Relaxed structures: P-31m Ta2N(11-2-1) on P-6m2 WC(10-10)

2 cells of Ta2N(11-2-1) on 12 of WC(10-10), with [1-100] along [1-210]; the film is strained by +1.4% and −4.7% in the plane and +1.4% along its normal. The learned potential PET-MAD placed the film on the substrate, for up to three pairs of terminations. DFT then relaxed up to 6 Å on each side of the interface, with the rest of the substrate held and the rest of the film rigid, and the same atoms of each slab alone.

The interface (60 C, 30 N, 60 Ta and 60 W atoms), relaxed in r2SCAN+rVV10:
210
Lattice="0 8.7147 0 -11.3315 0 0 0 0 38.4" pbc="T T F"
W -8.501 0 7.601
W -5.668 0 7.601
W -2.835 0 7.601
W -0.002 0 7.601
W -8.501 2.904 7.601
W -5.668 2.904 7.601
W -2.835 2.904 7.601
W -0.002 2.904 7.601
W -8.501 5.809 7.601
W -5.668 5.809 7.601
W -2.835 5.809 7.601
W -0.002 5.809 7.601
C -9.918 1.452 8.328
C -7.086 1.452 8.328
C -4.253 1.452 8.328
C -1.42 1.452 8.328
C -9.918 4.357 8.328
C -7.086 4.357 8.328
C -4.253 4.357 8.328
C -1.42 4.357 8.328
C -9.918 7.262 8.328
C -7.086 7.262 8.328
C -4.253 7.262 8.328
C -1.42 7.262 8.328
W -8.5 1.452 10.032
W -5.667 1.452 10.032
W -2.834 1.452 10.032
W -0.002 1.452 10.032
W -8.5 4.357 10.032
W -5.667 4.357 10.032
W -2.834 4.357 10.032
W -0.002 4.357 10.032
W -8.5 7.262 10.032
W -5.667 7.262 10.032
W -2.834 7.262 10.032
W -0.002 7.262 10.032
C -9.92 0 10.889
C -7.087 0 10.889
C -4.254 0 10.889
C -1.422 0 10.889
C -9.92 2.905 10.889
C -7.087 2.905 10.889
C -4.254 2.905 10.889
C -1.422 2.905 10.889
C -9.92 5.81 10.889
C -7.087 5.81 10.889
C -4.254 5.81 10.889
C -1.422 5.81 10.889
W -8.499 0 12.563
W -5.666 0 12.563
W -2.833 0 12.563
W 0 0 12.563
W -8.499 2.905 12.563
W -5.666 2.905 12.563
W -2.833 2.905 12.563
W 0 2.905 12.563
W -8.499 5.81 12.563
W -5.666 5.81 12.563
W -2.833 5.81 12.563
W 0 5.81 12.563
C -9.915 1.452 13.401
C -7.082 1.452 13.401
C -4.249 1.452 13.401
C -1.416 1.452 13.401
C -9.915 4.357 13.401
C -7.082 4.357 13.401
C -4.249 4.357 13.401
C -1.416 4.357 13.401
C -9.915 7.262 13.401
C -7.082 7.262 13.401
C -4.249 7.262 13.401
C -1.416 7.262 13.401
W -2.833 1.452 15.048
W -2.833 4.358 15.047
W -2.833 7.262 15.047
W -11.327 1.452 15.076
W -8.498 1.452 15.109
W -5.671 1.452 15.083
W -11.326 4.356 15.077
W -8.499 4.355 15.106
W -5.671 4.356 15.083
W -11.326 7.263 15.077
W -8.499 7.265 15.106
W -5.671 7.264 15.083
C -4.248 0 15.881
C -1.416 -0.001 15.869
C -4.248 2.905 15.881
C -1.416 2.906 15.869
C -9.918 5.81 15.944
C -7.08 5.81 15.946
C -4.249 5.81 15.883
C -1.415 5.81 15.87
C -9.917 0.002 15.952
C -7.08 0.002 15.955
C -9.917 2.903 15.952
C -7.08 2.903 15.955
W -2.838 2.907 17.497
W -2.834 5.81 17.52
W -2.838 8.713 17.497
W -5.628 0.007 17.613
W -0.029 0.001 17.602
W -5.628 2.898 17.613
W -0.029 2.904 17.602
W -8.508 5.81 17.645
W -5.628 5.81 17.6
W -0.024 5.81 17.591
W -8.514 0.003 17.658
W -8.514 2.903 17.658
C -1.454 1.453 18.159
C -1.45 4.359 18.175
C -1.45 7.261 18.175
C -4.209 1.453 18.266
C -4.206 4.356 18.26
C -4.206 7.264 18.26
C -7.093 1.453 18.525
C -9.972 4.356 18.516
C -7.037 4.362 18.459
C -9.972 7.264 18.516
C -7.037 7.258 18.459
C -9.967 1.453 18.614
Ta -1.205 1.453 20.194
Ta -7.053 2.932 20.169
Ta -1.174 4.304 20.194
Ta -7.012 5.81 20.185
Ta -1.174 7.316 20.194
Ta -7.053 8.688 20.169
Ta -9.906 2.925 20.32
Ta -4.358 4.346 20.322
Ta -9.911 5.81 20.289
Ta -4.358 7.274 20.322
Ta -9.906 8.695 20.32
Ta -4.304 1.453 20.387
N -2.753 2.922 20.37
N -2.753 8.698 20.37
N -8.454 4.386 20.675
N -8.454 7.234 20.675
N -6.217 1.453 21.462
N -0.583 5.81 21.537
Ta -2.578 2.913 22.522
Ta -2.528 5.81 22.543
Ta -2.578 8.707 22.522
N -9.768 0.035 22.645
Ta -8.187 1.453 22.565
N -9.768 2.87 22.645
Ta -8.219 4.344 22.647
Ta -8.219 7.276 22.648
N -4.097 4.398 22.688
N -4.097 7.221 22.687
Ta -11.291 1.452 22.823
Ta -5.587 2.912 22.846
Ta -5.627 5.81 22.84
Ta -5.588 8.707 22.845
Ta -11.255 4.363 22.884
Ta -11.254 7.256 22.884
N -1.87 1.452 23.886
N -7.536 5.809 23.954
Ta -9.514 0.016 24.884
Ta -3.797 1.453 24.89
Ta -9.514 2.89 24.883
Ta -3.825 4.357 24.878
Ta -3.825 7.264 24.877
N -5.356 0.021 25.027
N -5.357 2.883 25.027
N -11.026 4.377 25.044
Ta -9.47 5.81 24.952
N -11.027 7.241 25.045
Ta -6.909 1.449 25.244
Ta -1.243 5.807 25.244
Ta -1.208 0.001 25.255
Ta -1.208 2.9 25.256
Ta -6.873 4.358 25.255
Ta -6.873 7.258 25.256
N -8.803 1.456 26.237
N -3.138 5.813 26.237
Ta -5.096 2.914 27.213
Ta -10.76 4.351 27.213
Ta -10.762 7.272 27.213
Ta -5.094 8.708 27.213
Ta -10.684 1.453 27.264
Ta -5.019 5.811 27.264
N -0.93 0.029 27.435
N -0.928 2.881 27.434
N -6.596 4.387 27.435
N -6.594 7.238 27.434
Ta -8.109 0.002 27.606
Ta -2.49 1.453 27.634
Ta -8.108 2.901 27.609
Ta -2.443 4.36 27.606
Ta -8.156 5.81 27.634
Ta -2.442 7.259 27.609
N -4.458 1.454 28.537
N -10.123 5.811 28.537
Ta -6.391 1.456 29.511
Ta -0.725 5.813 29.511
Ta -0.71 0.003 29.617
Ta -0.701 2.909 29.612
Ta -6.376 4.36 29.617
Ta -6.367 7.266 29.612
Ta -3.75 0.002 29.831
Ta -3.743 2.903 29.831
Ta -9.416 4.359 29.831
Ta -9.409 7.26 29.831
Ta -9.472 1.447 29.904
N -2.233 4.354 29.95
Ta -3.806 5.804 29.904
N -7.899 8.711 29.95
N -7.907 2.909 29.953
N -2.241 7.267 29.953
N -11.272 1.451 30.761
N -5.606 5.808 30.761

The strained slab of P-31m Ta2N(11-2-1) alone (30 N and 60 Ta atoms), relaxed in r2SCAN+rVV10:
90
Lattice="0 8.7147 0 -11.3315 0 0 0 0 24" pbc="T T F"
N -2.741 2.921 6.669
N -8.406 4.332 6.667
N -8.406 7.279 6.668
N -2.741 8.689 6.667
Ta -1.169 1.448 6.859
Ta -6.862 2.952 6.856
Ta -1.197 4.302 6.856
Ta -6.835 5.806 6.859
Ta -1.196 7.309 6.856
Ta -6.862 8.659 6.856
Ta -9.95 0.003 7.105
Ta -4.196 1.448 7.116
Ta -9.95 2.892 7.104
Ta -4.284 4.361 7.105
Ta -9.862 5.806 7.116
Ta -4.284 7.25 7.104
N -6.139 1.448 8.068
N -0.474 5.806 8.068
Ta -2.543 0.004 9.033
Ta -2.542 2.893 9.034
Ta -8.208 4.361 9.033
Ta -8.208 7.25 9.034
Ta -8.104 1.448 9.084
Ta -2.438 5.805 9.084
N -9.704 0.052 9.22
N -9.705 2.844 9.219
N -4.039 4.409 9.22
N -4.039 7.201 9.219
Ta -11.274 1.448 9.441
Ta -11.198 4.351 9.45
Ta -5.609 5.805 9.441
Ta -5.532 8.709 9.45
Ta -5.531 2.901 9.45
Ta -11.197 7.258 9.45
N -1.85 1.447 10.408
N -7.516 5.805 10.409
Ta -9.433 0 11.402
Ta -3.75 1.448 11.429
Ta -9.433 2.897 11.4
Ta -3.767 4.357 11.402
Ta -9.416 5.806 11.429
Ta -3.767 7.255 11.4
N -5.305 0.013 11.593
N -5.305 2.881 11.594
N -10.971 4.371 11.593
N -10.971 7.239 11.594
Ta -6.871 1.445 11.771
Ta -1.17 2.896 11.783
Ta -6.836 4.353 11.783
Ta -1.205 5.802 11.771
Ta -6.836 7.253 11.783
Ta -1.17 8.711 11.783
N -8.766 1.451 12.764
N -3.1 5.809 12.764
Ta -5.059 2.91 13.741
Ta -10.722 4.346 13.74
Ta -10.724 7.267 13.741
Ta -5.057 8.704 13.74
Ta -10.647 1.449 13.792
Ta -4.981 5.806 13.792
N -0.892 0.025 13.962
N -0.891 2.876 13.961
N -6.558 4.382 13.962
N -6.556 7.234 13.961
Ta -8.071 2.897 14.137
Ta -2.406 4.355 14.134
Ta -2.405 7.254 14.137
Ta -8.072 8.713 14.134
Ta -2.453 1.448 14.162
Ta -8.118 5.806 14.162
N -4.42 1.45 15.064
N -10.086 5.807 15.064
Ta -6.353 1.451 16.039
Ta -0.687 5.808 16.039
Ta -0.663 2.904 16.14
Ta -6.338 4.356 16.145
Ta -6.329 7.262 16.14
Ta -0.672 8.713 16.145
Ta -9.434 1.442 16.431
Ta -3.706 2.898 16.359
Ta -9.378 4.355 16.358
Ta -3.769 5.8 16.431
Ta -9.371 7.255 16.359
Ta -3.712 8.712 16.358
N -7.869 2.905 16.481
N -2.196 4.349 16.477
N -2.204 7.262 16.481
N -7.862 8.707 16.477
N -11.234 1.446 17.288
N -5.569 5.804 17.288

The interface (60 C, 30 N, 60 Ta and 60 W atoms), relaxed in r2SCAN+rVV10:
210
Lattice="0 8.7147 0 -11.3315 0 0 0 0 35.84" pbc="T T F"
W -8.501 0 6.677
W -5.668 0 6.677
W -2.835 0 6.677
W -0.002 0 6.677
W -8.501 2.904 6.677
W -5.668 2.904 6.677
W -2.835 2.904 6.677
W -0.002 2.904 6.677
W -8.501 5.809 6.677
W -5.668 5.809 6.677
W -2.835 5.809 6.677
W -0.002 5.809 6.677
C -9.918 1.452 7.404
C -7.086 1.452 7.404
C -4.253 1.452 7.404
C -1.42 1.452 7.404
C -9.918 4.357 7.404
C -7.086 4.357 7.404
C -4.253 4.357 7.404
C -1.42 4.357 7.404
C -9.918 7.262 7.404
C -7.086 7.262 7.404
C -4.253 7.262 7.404
C -1.42 7.262 7.404
W -8.5 1.452 9.108
W -5.667 1.452 9.108
W -2.834 1.452 9.108
W -0.002 1.452 9.108
W -8.5 4.357 9.108
W -5.667 4.357 9.108
W -2.834 4.357 9.108
W -0.002 4.357 9.108
W -8.5 7.262 9.108
W -5.667 7.262 9.108
W -2.834 7.262 9.108
W -0.002 7.262 9.108
C -9.92 0 9.964
C -7.087 0 9.964
C -4.254 0 9.964
C -1.422 0 9.964
C -9.92 2.905 9.964
C -7.087 2.905 9.964
C -4.254 2.905 9.964
C -1.422 2.905 9.964
C -9.92 5.81 9.964
C -7.087 5.81 9.964
C -4.254 5.81 9.964
C -1.422 5.81 9.964
W -8.499 0 11.638
W -5.666 0 11.638
W -2.833 0 11.638
W 0 0 11.638
W -8.499 2.905 11.638
W -5.666 2.905 11.638
W -2.833 2.905 11.638
W 0 2.905 11.638
W -8.499 5.81 11.638
W -5.666 5.81 11.638
W -2.833 5.81 11.638
W 0 5.81 11.638
C -9.915 1.452 12.477
C -7.082 1.452 12.477
C -4.249 1.452 12.477
C -1.416 1.452 12.477
C -9.915 4.357 12.477
C -7.082 4.357 12.477
C -4.249 4.357 12.477
C -1.416 4.357 12.477
C -9.915 7.262 12.477
C -7.082 7.262 12.477
C -4.249 7.262 12.477
C -1.416 7.262 12.477
W -8.501 1.45 14.132
W -5.664 1.446 14.145
W -8.501 4.357 14.129
W -5.661 4.357 14.133
W -8.501 7.265 14.132
W -5.664 7.269 14.145
W -2.831 1.451 14.177
W -0.005 1.457 14.167
W -2.827 4.357 14.176
W -0.002 4.357 14.169
W -2.831 7.264 14.177
W -0.005 7.258 14.167
C -7.08 2.897 14.944
C -7.08 5.817 14.943
C -9.916 0 14.976
C -7.087 0 14.96
C -4.257 0 15.022
C -1.418 0 15.027
C -9.913 2.908 14.975
C -4.25 2.891 14.986
C -1.407 2.909 15.037
C -9.913 5.807 14.975
C -4.25 5.824 14.987
C -1.407 5.806 15.037
W -8.502 0 16.627
W -8.493 2.91 16.59
W -5.692 2.871 16.606
W -8.493 5.804 16.59
W -5.692 5.844 16.606
W -11.293 0 16.669
W -5.697 0 16.69
W -2.86 0 16.734
W -11.288 2.9 16.726
W -2.837 2.881 16.716
W -11.288 5.815 16.726
W -2.837 5.833 16.716
C -7.069 4.357 17.238
C -7.115 1.46 17.301
C -4.301 4.357 17.27
C -7.115 7.255 17.3
C -9.842 1.48 17.357
C -9.871 4.357 17.398
C -9.842 7.235 17.357
C -1.411 1.472 17.54
C -1.411 7.242 17.54
C -4.306 1.466 17.601
C -1.448 4.357 17.625
C -4.306 7.249 17.601
N -4.736 4.356 18.579
N -10.886 0 18.749
Ta -1.401 0 19.278
Ta -6.891 1.505 19.343
Ta -1.419 2.892 19.298
Ta -6.826 4.357 19.332
Ta -1.419 5.822 19.298
Ta -6.891 7.209 19.342
Ta -4.293 0 19.369
N -8.397 2.933 19.541
Ta -9.98 4.357 19.541
N -8.397 5.782 19.541
Ta -9.955 1.509 19.615
Ta -9.955 7.205 19.615
Ta -4.284 2.803 19.682
Ta -4.284 5.91 19.68
N -2.807 1.399 19.825
N -2.807 7.314 19.825
N -0.565 4.357 20.603
N -6.297 0 20.702
Ta -8.197 0 21.706
Ta -8.248 2.903 21.698
Ta -2.521 4.357 21.717
Ta -8.246 5.811 21.698
Ta -2.524 1.459 21.8
Ta -2.526 7.254 21.8
N -9.759 1.427 21.894
N -4.096 2.919 21.872
N -4.097 5.795 21.871
N -9.758 7.286 21.894
Ta -11.269 2.902 22.013
Ta -5.631 4.356 22.047
Ta -11.268 5.811 22.014
Ta -5.61 1.433 22.07
Ta -5.611 7.279 22.069
Ta -11.283 8.714 22.062
N -7.545 4.355 23.076
N -1.865 8.712 23.127
Ta -3.819 2.906 24.05
Ta -9.485 7.264 24.05
Ta -3.786 0.001 24.066
Ta -9.491 1.452 24.051
Ta -9.451 4.359 24.066
Ta -3.825 5.809 24.051
N -5.348 1.437 24.243
N -11.013 2.921 24.243
N -11.014 5.794 24.243
N -5.347 7.279 24.243
Ta -1.206 1.445 24.435
Ta -6.872 2.902 24.434
Ta -1.241 4.351 24.423
Ta -6.872 5.802 24.435
Ta -1.206 7.26 24.434
Ta -6.907 8.709 24.423
N -8.799 0.001 25.415
N -3.133 4.358 25.415
Ta -5.097 1.45 26.392
Ta -10.762 2.907 26.392
Ta -5.034 4.355 26.398
Ta -10.763 5.807 26.392
Ta -5.096 7.265 26.392
Ta -10.699 8.712 26.398
N -0.938 1.418 26.634
N -6.605 2.938 26.635
N -6.604 5.775 26.634
N -0.939 7.295 26.635
Ta -8.124 1.455 26.788
Ta -2.46 2.897 26.784
Ta -8.193 4.354 26.788
Ta -2.459 5.812 26.788
Ta -8.126 7.254 26.784
Ta -2.527 8.711 26.788
N -4.464 0 27.748
N -10.13 4.357 27.748
Ta -6.425 -0.001 28.686
Ta -0.688 1.46 28.741
Ta -6.355 2.896 28.747
Ta -0.759 4.357 28.686
Ta -6.354 5.817 28.741
Ta -0.689 7.254 28.747
Ta -3.787 4.35 28.93
Ta -9.453 8.708 28.93
N -7.932 1.48 29.117
Ta -3.792 1.456 29.081
Ta -9.461 2.899 29.08
N -2.261 2.875 29.113
Ta -9.458 5.813 29.081
N -2.266 5.838 29.117
N -7.927 7.232 29.113
Ta -3.795 7.256 29.08

The strained slab of P-31m Ta2N(11-2-1) alone (30 N and 60 Ta atoms), relaxed in r2SCAN+rVV10:
90
Lattice="0 8.7147 0 -11.3315 0 0 0 0 24" pbc="T T F"
N -4.975 4.353 6.679
N -10.641 8.711 6.679
N -2.743 1.465 7.509
N -8.409 2.885 7.509
Ta -6.82 4.354 7.547
N -8.409 5.823 7.509
N -2.743 7.242 7.509
Ta -1.154 8.711 7.547
Ta -9.958 1.446 7.846
Ta -6.846 1.522 7.754
Ta -1.181 2.829 7.753
Ta -4.292 2.904 7.846
Ta -4.293 5.803 7.846
Ta -1.181 5.879 7.754
Ta -6.846 7.187 7.753
Ta -9.958 7.261 7.846
Ta -9.861 4.354 7.945
Ta -4.196 8.711 7.945
N -0.467 4.354 8.931
N -6.133 8.711 8.931
Ta -2.545 1.43 9.857
Ta -8.212 2.919 9.858
Ta -2.444 4.354 9.89
Ta -8.211 5.787 9.857
Ta -2.546 7.276 9.858
Ta -8.11 8.711 9.89
N -9.694 1.396 10.025
N -4.027 2.953 10.026
N -4.028 5.753 10.025
N -9.693 7.31 10.026
Ta -5.598 4.352 10.184
Ta -11.263 8.71 10.184
Ta -5.494 1.441 10.277
Ta -11.161 2.907 10.277
Ta -11.16 5.798 10.277
Ta -5.496 7.265 10.277
N -7.486 4.351 11.229
N -1.82 8.709 11.229
Ta -9.422 1.448 12.219
Ta -3.75 2.902 12.218
Ta -9.382 4.355 12.234
Ta -3.756 5.806 12.219
Ta -9.416 7.26 12.218
Ta -3.716 8.712 12.234
N -5.279 1.433 12.411
N -10.944 2.917 12.411
N -10.944 5.79 12.411
N -5.278 7.275 12.411
Ta -1.137 1.441 12.603
Ta -6.803 2.899 12.603
Ta -1.172 4.347 12.591
Ta -6.803 5.799 12.603
Ta -1.137 7.256 12.603
Ta -6.838 8.705 12.591
N -3.064 4.354 13.583
N -8.729 8.711 13.583
Ta -5.028 1.446 14.561
Ta -10.693 2.903 14.56
Ta -4.964 4.351 14.566
Ta -10.693 5.803 14.561
Ta -5.027 7.261 14.56
Ta -10.63 8.709 14.566
N -0.869 1.414 14.802
N -6.536 2.934 14.803
N -6.535 5.772 14.802
N -0.87 7.291 14.803
Ta -8.055 1.451 14.957
Ta -2.391 2.893 14.953
Ta -8.123 4.35 14.956
Ta -2.389 5.808 14.957
Ta -8.056 7.25 14.953
Ta -2.458 8.707 14.956
N -10.061 4.353 15.916
N -4.395 8.71 15.916
Ta -0.619 1.456 16.91
Ta -6.286 2.893 16.915
Ta -0.69 4.353 16.854
Ta -6.285 5.814 16.91
Ta -0.62 7.25 16.915
Ta -6.356 8.71 16.854
Ta -3.718 4.346 17.099
Ta -9.384 8.704 17.099
Ta -3.723 1.452 17.249
Ta -9.392 2.895 17.248
Ta -9.389 5.809 17.249
Ta -3.726 7.252 17.248
N -7.863 1.476 17.285
N -2.192 2.871 17.281
N -2.197 5.834 17.285
N -7.858 7.229 17.281
